Relaxed structures from a DFT study of the reaction O-TaCl4* + ZnEt2 → O-TaEtCl3* + ZnEtCl (ligand swap with a co-reactant; following O-H* + TaCl5 → O-TaCl4* + HCl; the grafted Ta is bonded to one O and one OH of the surface) on α-cristobalite SiO2(101) with 4.9 single silanols per nm²

They can include metastable forms and reference structures, such as a clean host or a free molecule. Learned potentials proposed many of the starting structures, and made any amorphous part.

A slab (C2Cl3H20O64Si32Ta), relaxed in r2SCAN+rVV10 with the first 40 atoms held:
122
Lattice="12.8567 0 0 -2.0524 12.6918 0 0 0 27.5" pbc="T T F"
H 7.08 2.814 6
H 3.353 5.987 6
H -0.375 9.16 6
H 8.755 12.333 6
H 1.73 0.184 6.474
H 10.859 3.357 6.474
H 7.132 6.53 6.474
H 3.405 9.703 6.474
O 5.86 1.102 7.332
O 2.133 4.275 7.332
O 11.262 7.448 7.332
O 7.535 10.621 7.332
Si 6.589 2.542 7.355
Si 2.862 5.715 7.355
Si -0.866 8.888 7.355
Si 8.264 12.061 7.355
Si 2.254 0.294 7.843
O 9.266 0.518 7.774
Si 11.383 3.467 7.843
O 5.539 3.691 7.774
Si 7.656 6.64 7.843
O 1.812 6.864 7.774
Si 3.929 9.813 7.843
O 10.942 10.037 7.774
O 0 2.816 7.898
O 9.129 5.989 7.898
O 5.402 9.162 7.898
O 1.675 12.335 7.898
Si 5.232 0.017 8.345
O 2.383 1.84 8.29
Si 1.505 3.19 8.345
O 11.512 5.013 8.29
Si 10.634 6.363 8.345
O 7.785 8.186 8.29
Si 6.907 9.536 8.345
O 4.058 11.358 8.29
O 7.806 2.577 8.414
O 4.078 5.75 8.414
O 0.351 8.923 8.414
O 9.48 12.096 8.414
Si 1.651 8.062 8.846
Si 9.107 1.719 8.855
O 10.407 2.675 8.864
Si 5.376 4.891 8.852
O 6.678 5.847 8.864
O 2.949 9.024 8.865
Si 10.785 11.239 8.854
O -0.775 12.199 8.861
O 5.23 0.668 9.825
O 1.515 3.866 9.803
O 10.617 7.007 9.827
O 6.933 10.178 9.823
O 5.173 4.301 10.342
O 1.463 7.442 10.324
O 8.933 1.139 10.356
O 10.651 10.664 10.36
O 0.048 2.24 11.237
Si 0.827 3.659 11.239
Si 4.566 0.49 11.28
O 9.17 5.413 11.324
Si 9.964 6.824 11.293
O 5.465 8.561 11.276
Si 6.267 9.965 11.272
O 1.694 11.784 11.302
O 3.584 1.718 11.626
O -0.189 4.868 11.561
O 8.976 8.059 11.627
O 5.249 11.194 11.56
Si 1.941 7.691 11.849
Si 9.412 1.386 11.887
Si 5.666 4.546 11.867
Si -1.76 10.93 11.897
O 7.12 3.899 12.105
O 3.408 7.082 12.121
O 2.068 9.283 12.107
O 10.881 0.785 12.165
O 9.509 2.956 12.227
O 5.809 6.12 12.18
O -0.3 10.318 12.244
O -1.633 12.508 12.208
O 1.998 3.71 12.347
O 5.744 0.463 12.392
Si 12.431 1.181 12.376
Si 8.65 4.316 12.405
O 11.149 6.853 12.393
Si 4.956 7.474 12.366
O 7.417 10.011 12.403
Si 1.267 10.648 12.364
Si -0.4 5.971 12.736
Si 5.026 12.314 12.7
O 8.357 0.593 12.84
Si 3.309 2.86 12.752
O 0.881 6.959 12.82
Si 8.763 9.182 12.787
O 10.02 10.198 12.844
O 4.6 3.827 12.852
O -0.169 1.839 13.842
O 5.266 8.092 13.836
O 8.769 4.898 13.908
O 1.716 11.193 13.852
H 0.752 1.839 14.146
O -0.72 5.238 14.149
O 4.69 11.542 14.128
O 2.866 2.205 14.167
H 9.645 5.127 14.241
H -0.369 4.354 14.297
O 8.615 8.539 14.259
H 4.545 8.138 14.478
H 7.792 8.078 14.453
H 5.429 11.169 14.623
H 3.512 1.703 14.688
Cl 2.496 8.704 15.285
H -0.627 11.766 15.324
Ta 2.601 11.056 15.507
Cl 4.93 0.674 15.874
H 2.089 0.399 16.286
C -0.263 12.043 16.316
C 0.895 11.143 16.756
H 0.551 10.108 16.86
Cl 4.367 10.658 17.002
H -1.1 11.956 17.012
H 1.274 11.447 17.741

A slab (C2Cl3H20O64Si32Ta), relaxed in r2SCAN+rVV10 with the first 40 atoms held:
122
Lattice="12.8567 0 0 -2.0524 12.6918 0 0 0 27.5" pbc="T T F"
H 7.08 2.814 6
H 3.353 5.987 6
H -0.375 9.16 6
H 8.755 12.333 6
H 1.73 0.184 6.474
H 10.859 3.357 6.474
H 7.132 6.53 6.474
H 3.405 9.703 6.474
O 5.86 1.102 7.332
O 2.133 4.275 7.332
O 11.262 7.448 7.332
O 7.535 10.621 7.332
Si 6.589 2.542 7.355
Si 2.862 5.715 7.355
Si -0.866 8.888 7.355
Si 8.264 12.061 7.355
Si 2.254 0.295 7.843
O 9.267 0.518 7.773
Si 11.383 3.467 7.843
O 5.539 3.691 7.773
Si 7.656 6.64 7.843
O 1.812 6.864 7.773
Si 3.929 9.813 7.843
O 10.941 10.037 7.773
O 0 2.816 7.898
O 9.129 5.989 7.898
O 5.402 9.162 7.898
O 1.675 12.335 7.898
Si 5.232 0.017 8.345
O 2.383 1.84 8.29
Si 1.505 3.19 8.345
O 11.512 5.013 8.29
Si 10.634 6.363 8.345
O 7.785 8.186 8.29
Si 6.907 9.536 8.345
O 4.058 11.358 8.29
O 7.806 2.577 8.414
O 4.078 5.75 8.414
O 0.351 8.923 8.414
O 9.481 12.096 8.414
Si 9.105 1.721 8.846
Si 5.38 4.893 8.849
Si 10.772 11.238 8.847
O 10.409 2.674 8.863
O 6.68 5.85 8.862
Si 1.65 8.064 8.853
O 2.95 9.023 8.866
O -0.771 12.182 8.868
O 5.25 0.615 9.849
O 1.553 3.81 9.833
O 10.69 7.015 9.817
O 6.921 10.179 9.825
O 8.899 1.151 10.339
O 5.209 4.307 10.344
O 10.502 10.672 10.335
O 1.463 7.483 10.351
O 0.155 2.102 11.247
O 9.277 5.301 11.195
Si 4.642 0.395 11.326
Si 0.923 3.526 11.289
Si 10.039 6.727 11.258
O 5.493 8.517 11.255
Si 6.289 9.927 11.287
O 1.769 11.683 11.338
O -0.114 4.718 11.634
O 9 7.906 11.614
O 3.643 1.612 11.677
O 5.287 11.13 11.671
Si 9.446 1.344 11.849
Si 11.041 10.814 11.849
Si 5.735 4.532 11.86
Si 1.963 7.652 11.882
O -0.343 10.146 11.915
O 10.91 0.684 11.995
O 7.206 3.906 12.08
O 3.442 7.055 12.094
O 9.603 2.905 12.241
O 5.853 6.099 12.219
Si 8.753 4.272 12.337
O 2.047 9.221 12.289
Si 1.157 10.557 12.305
O -1.645 12.357 12.303
O 5.805 0.379 12.443
Si 12.438 1.059 12.351
O 2.083 3.554 12.414
O 11.203 6.733 12.383
Si 4.983 7.452 12.369
O 7.476 9.912 12.384
O 8.409 0.607 12.832
Si 3.438 2.762 12.804
O 4.7 3.772 12.839
Si -0.346 5.858 12.757
O 0.93 6.854 12.839
Si 8.77 9.027 12.761
O 10.057 10.01 12.848
Si 5.116 12.267 12.821
O -0.268 1.782 13.799
O 8.955 4.98 13.795
O 1.146 11.149 13.838
O 5.133 8.082 13.854
H 9.847 4.917 14.164
O -0.696 5.162 14.187
H 6.026 8.21 14.197
O 8.441 8.301 14.178
O 3.206 2.116 14.272
H 8.691 7.373 14.262
O 5.049 11.66 14.309
H -0.311 4.295 14.356
H 0.237 1.31 14.474
H 4.509 10.89 14.514
H 3.949 2.045 14.875
H 0.636 7.697 15.429
Ta 1.073 11.105 15.681
Cl 2.905 9.68 15.837
H -1.047 9.586 15.856
Cl -0.915 12.348 15.862
C 0.335 8.024 16.425
C -0.113 9.481 16.425
H -0.484 7.377 16.75
Cl 2.141 12.632 17.043
H 1.181 7.865 17.093
H -0.369 9.822 17.442

A molecule (C2ClH5Zn), relaxed in r2SCAN+rVV10:
9
C2ClH5Zn
Cl -2.59 2.72 -0.563
Zn -1.361 1.142 0.022
C 0.99 -0.515 -0.364
C -0.224 -0.304 0.546
H 1.635 0.364 -0.394
H 1.6 -1.353 -0.014
H 0.696 -0.737 -1.391
H -0.84 -1.207 0.582
H 0.094 -0.111 1.574
